Relaxed structures: I-42m Cu2CdGeTe4(001) on P63/mmc MoTe2(0001)

3 cells of Cu2CdGeTe4(001) on 10 of MoTe2(0001), with [010] along [1-100]; the film is strained by −0.2% and −4.0% in the plane and +2.9% along its normal. The learned potential PET-MAD placed the film on the substrate, for up to three pairs of terminations. DFT then relaxed up to 6 Å on each side of the interface, with the rest of the substrate held and the rest of the film rigid, and the same atoms of each slab alone.

The interface (12 Cd, 24 Cu, 12 Ge, 40 Mo and 128 Te atoms), relaxed in r2SCAN+rVV10:
216
Lattice="0 6.1415 0 -17.7291 0 0 0 0 64" pbc="T T F"
Te -15.961 1.024 7.012
Te -12.415 1.024 7.012
Te -8.87 1.024 7.012
Te -5.324 1.024 7.012
Te -1.778 1.024 7.012
Te -14.188 4.094 7.012
Te -10.642 4.094 7.012
Te -7.097 4.094 7.012
Te -3.551 4.094 7.012
Te -0.005 4.094 7.012
Mo -14.19 2.048 8.802
Mo -10.644 2.048 8.802
Mo -7.099 2.048 8.802
Mo -3.553 2.048 8.802
Mo -0.007 2.048 8.802
Mo -15.963 5.119 8.802
Mo -12.417 5.119 8.802
Mo -8.871 5.119 8.802
Mo -5.326 5.119 8.802
Mo -1.78 5.119 8.802
Te -15.962 1.024 10.596
Te -12.416 1.024 10.596
Te -8.87 1.024 10.596
Te -5.325 1.024 10.596
Te -1.779 1.024 10.596
Te -14.189 4.094 10.596
Te -10.643 4.094 10.596
Te -7.098 4.094 10.596
Te -3.552 4.094 10.596
Te -0.006 4.094 10.596
Te -14.183 2.047 14.073
Te -10.637 2.047 14.073
Te -7.092 2.047 14.073
Te -3.546 2.047 14.073
Te 0 2.047 14.073
Te -15.956 5.118 14.073
Te -12.41 5.118 14.073
Te -8.865 5.118 14.073
Te -5.319 5.118 14.073
Te -1.773 5.118 14.073
Mo -15.956 1.024 15.869
Mo -12.41 1.024 15.869
Mo -8.865 1.024 15.869
Mo -5.319 1.024 15.869
Mo -1.773 1.024 15.869
Mo -14.183 4.094 15.869
Mo -10.637 4.094 15.869
Mo -7.092 4.094 15.869
Mo -3.546 4.094 15.869
Mo 0 4.094 15.869
Te -14.183 2.047 17.664
Te -10.637 2.047 17.664
Te -7.092 2.047 17.664
Te -3.546 2.047 17.664
Te 0 2.047 17.664
Te -15.956 5.118 17.664
Te -12.41 5.118 17.664
Te -8.865 5.118 17.664
Te -5.319 5.118 17.664
Te -1.773 5.118 17.664
Te -15.956 1.024 21.193
Te -12.41 1.024 21.193
Te -8.865 1.024 21.193
Te -5.319 1.024 21.193
Te -1.773 1.024 21.193
Te -14.183 4.094 21.193
Te -10.637 4.094 21.193
Te -7.092 4.094 21.193
Te -3.546 4.094 21.193
Te 0 4.094 21.193
Mo -14.183 2.047 22.989
Mo -10.637 2.047 22.989
Mo -7.092 2.047 22.989
Mo -3.546 2.047 22.989
Mo 0 2.047 22.989
Mo -15.956 5.118 22.989
Mo -12.41 5.118 22.989
Mo -8.865 5.118 22.989
Mo -5.319 5.118 22.989
Mo -1.773 5.118 22.989
Te -15.956 1.024 24.784
Te -12.41 1.024 24.784
Te -8.865 1.024 24.784
Te -5.319 1.024 24.784
Te -1.773 1.024 24.784
Te -14.183 4.094 24.784
Te -10.637 4.094 24.784
Te -7.092 4.094 24.784
Te -3.546 4.094 24.784
Te 0 4.094 24.784
Te -10.628 2.029 28.238
Te -7.07 2.025 28.248
Te -12.409 5.089 28.244
Te -17.707 2.035 28.28
Te -14.184 2.013 28.262
Te -3.526 2.041 28.259
Te -15.948 5.078 28.29
Te -8.843 5.097 28.253
Te -5.3 5.095 28.255
Te -1.748 5.103 28.282
Mo -12.397 0.993 30.034
Mo -8.854 1.012 30.035
Mo -5.299 0.997 30.045
Mo -10.632 4.08 30.029
Mo -7.07 4.064 30.05
Mo -15.942 0.985 30.073
Mo -1.759 1.02 30.058
Mo -17.718 4.068 30.092
Mo -14.154 4.054 30.063
Mo -3.536 4.09 30.06
Te -14.159 1.997 31.841
Te -10.632 2.045 31.812
Te -7.074 2.004 31.829
Te -3.537 2.048 31.833
Te -12.382 5.101 31.848
Te -8.854 5.101 31.819
Te -17.714 2.012 31.863
Te -15.905 5.061 31.878
Te -5.317 5.094 31.858
Te -1.787 5.138 31.871
Cu -14.998 5.065 34.495
Cu -8.873 5.12 34.459
Cu -2.812 5.182 34.571
Te -4.466 0.732 35.229
Te -1.461 3.257 35.241
Te -13.326 3.393 35.212
Te -16.318 0.845 35.258
Te -10.376 0.765 35.274
Te -7.37 3.342 35.292
Cd -0.016 5.113 36.813
Cd -11.843 5.117 36.861
Cd -5.917 5.13 36.882
Ge -2.986 2.027 36.973
Ge -14.775 2.074 36.968
Ge -8.88 2.052 36.993
Te -13.377 0.588 38.601
Te -7.462 0.582 38.618
Te -1.548 0.563 38.592
Te -16.211 3.534 38.594
Te -10.305 3.524 38.61
Te -4.379 3.512 38.608
Cu -11.835 2.051 39.996
Cu -5.926 2.051 39.996
Cu -0.016 2.051 39.996
Cu -14.79 5.121 39.965
Cu -8.88 5.121 39.965
Cu -2.97 5.121 39.965
Te -16.343 0.425 41.371
Te -10.433 0.425 41.371
Te -4.523 0.425 41.371
Te -13.238 3.675 41.371
Te -7.328 3.675 41.371
Te -1.418 3.675 41.371
Cd -14.793 2.053 43.049
Cd -8.883 2.053 43.049
Cd -2.973 2.053 43.049
Ge -11.837 5.122 43.051
Ge -5.927 5.122 43.051
Ge -0.017 5.122 43.051
Te -13.24 0.427 44.727
Te -7.33 0.427 44.727
Te -1.42 0.427 44.727
Te -16.343 3.677 44.73
Te -10.434 3.677 44.73
Te -4.524 3.677 44.73
Cu -11.835 2.05 46.104
Cu -5.925 2.05 46.104
Cu -0.015 2.05 46.104
Cu -14.79 5.122 46.136
Cu -8.881 5.122 46.136
Cu -2.971 5.122 46.136
Te -16.192 0.605 47.511
Te -10.283 0.605 47.511
Te -4.373 0.605 47.511
Te -13.388 3.496 47.511
Te -7.478 3.496 47.511
Te -1.569 3.496 47.511
Ge -14.791 2.052 49.19
Ge -8.882 2.052 49.19
Ge -2.972 2.052 49.19
Cd -11.838 5.124 49.189
Cd -5.928 5.124 49.189
Cd -0.018 5.124 49.189
Te -13.388 0.606 50.87
Te -7.479 0.606 50.87
Te -1.569 0.606 50.87
Te -16.195 3.498 50.867
Te -10.285 3.498 50.867
Te -4.375 3.498 50.867
Cu -14.79 5.121 52.244
Cu -8.88 5.121 52.244
Cu -2.97 5.121 52.244
Cu -11.835 2.051 52.276
Cu -5.926 2.051 52.276
Cu -0.016 2.051 52.276
Te -16.333 0.454 53.642
Te -10.423 0.454 53.642
Te -4.514 0.454 53.642
Te -13.253 3.646 53.642
Te -7.343 3.646 53.642
Te -1.434 3.646 53.642
Ge -11.838 5.119 55.276
Ge -5.928 5.119 55.276
Ge -0.019 5.119 55.276
Cd -14.798 2.05 55.415
Cd -8.888 2.05 55.415
Cd -2.978 2.05 55.415
Te -13.356 0.208 57.008
Te -7.447 0.208 57.008
Te -1.537 0.208 57.008
Cu -11.828 2.065 57.014
Cu -5.918 2.065 57.014
Cu -0.009 2.065 57.014
Te -16.203 3.919 57.005
Te -10.293 3.919 57.005
Te -4.383 3.919 57.005

The strained slab of I-42m Cu2CdGeTe4(001) alone (12 Cd, 24 Cu, 12 Ge and 48 Te atoms), relaxed in r2SCAN+rVV10:
96
Lattice="0 6.1415 0 -17.7291 0 0 0 0 35.84" pbc="T T F"
Te -16.327 0.819 7.026
Te -10.417 0.819 7.026
Te -4.507 0.819 7.026
Te -13.261 3.272 7.025
Te -7.351 3.272 7.026
Te -1.44 3.272 7.025
Cu -14.801 5.11 7.012
Cu -8.891 5.111 7.014
Cu -2.981 5.111 7.012
Cd -11.834 5.111 8.643
Cd -5.923 5.112 8.643
Cd -0.014 5.112 8.643
Ge -14.79 2.041 8.768
Ge -8.88 2.041 8.768
Ge -2.97 2.041 8.768
Te -13.373 0.567 10.407
Te -7.463 0.567 10.407
Te -1.554 0.567 10.407
Te -16.201 3.518 10.408
Te -10.292 3.518 10.408
Te -4.382 3.518 10.407
Cu -11.833 2.043 11.8
Cu -5.923 2.043 11.8
Cu -0.013 2.043 11.8
Cu -14.787 5.113 11.768
Cu -8.877 5.113 11.768
Cu -2.967 5.113 11.768
Te -16.34 0.418 13.175
Te -10.43 0.418 13.175
Te -4.521 0.418 13.175
Te -13.235 3.668 13.175
Te -7.325 3.668 13.175
Te -1.415 3.668 13.175
Cd -14.79 2.045 14.852
Cd -8.88 2.045 14.852
Cd -2.971 2.045 14.852
Ge -11.834 5.115 14.854
Ge -5.924 5.115 14.854
Ge -0.014 5.115 14.854
Te -13.237 0.419 16.531
Te -7.327 0.419 16.531
Te -1.417 0.419 16.531
Te -16.34 3.669 16.534
Te -10.431 3.669 16.534
Te -4.521 3.669 16.534
Cu -11.832 2.043 17.908
Cu -5.922 2.043 17.908
Cu -0.013 2.043 17.908
Cu -14.787 5.114 17.939
Cu -8.878 5.114 17.939
Cu -2.968 5.114 17.939
Te -16.19 0.597 19.315
Te -10.28 0.597 19.315
Te -4.37 0.597 19.315
Te -13.385 3.489 19.314
Te -7.476 3.489 19.314
Te -1.566 3.489 19.314
Ge -14.789 2.044 20.994
Ge -8.879 2.044 20.994
Ge -2.969 2.044 20.994
Cd -11.835 5.116 20.992
Cd -5.925 5.116 20.992
Cd -0.016 5.116 20.992
Te -13.386 0.598 22.674
Te -7.476 0.598 22.674
Te -1.566 0.598 22.674
Te -16.192 3.49 22.671
Te -10.282 3.49 22.671
Te -4.372 3.49 22.671
Cu -14.787 5.113 24.048
Cu -8.877 5.113 24.048
Cu -2.967 5.113 24.048
Cu -11.833 2.043 24.079
Cu -5.923 2.043 24.079
Cu -0.013 2.043 24.079
Te -16.33 0.447 25.445
Te -10.421 0.447 25.445
Te -4.511 0.447 25.445
Te -13.25 3.638 25.446
Te -7.34 3.638 25.446
Te -1.431 3.638 25.446
Ge -11.835 5.111 27.079
Ge -5.926 5.111 27.079
Ge -0.016 5.111 27.079
Cd -14.795 2.043 27.218
Cd -8.885 2.043 27.218
Cd -2.976 2.043 27.218
Te -13.353 0.2 28.811
Te -7.444 0.2 28.811
Te -1.534 0.2 28.811
Cu -11.825 2.057 28.817
Cu -5.916 2.057 28.817
Cu -0.006 2.057 28.817
Te -16.2 3.912 28.809
Te -10.29 3.912 28.809
Te -4.381 3.912 28.809
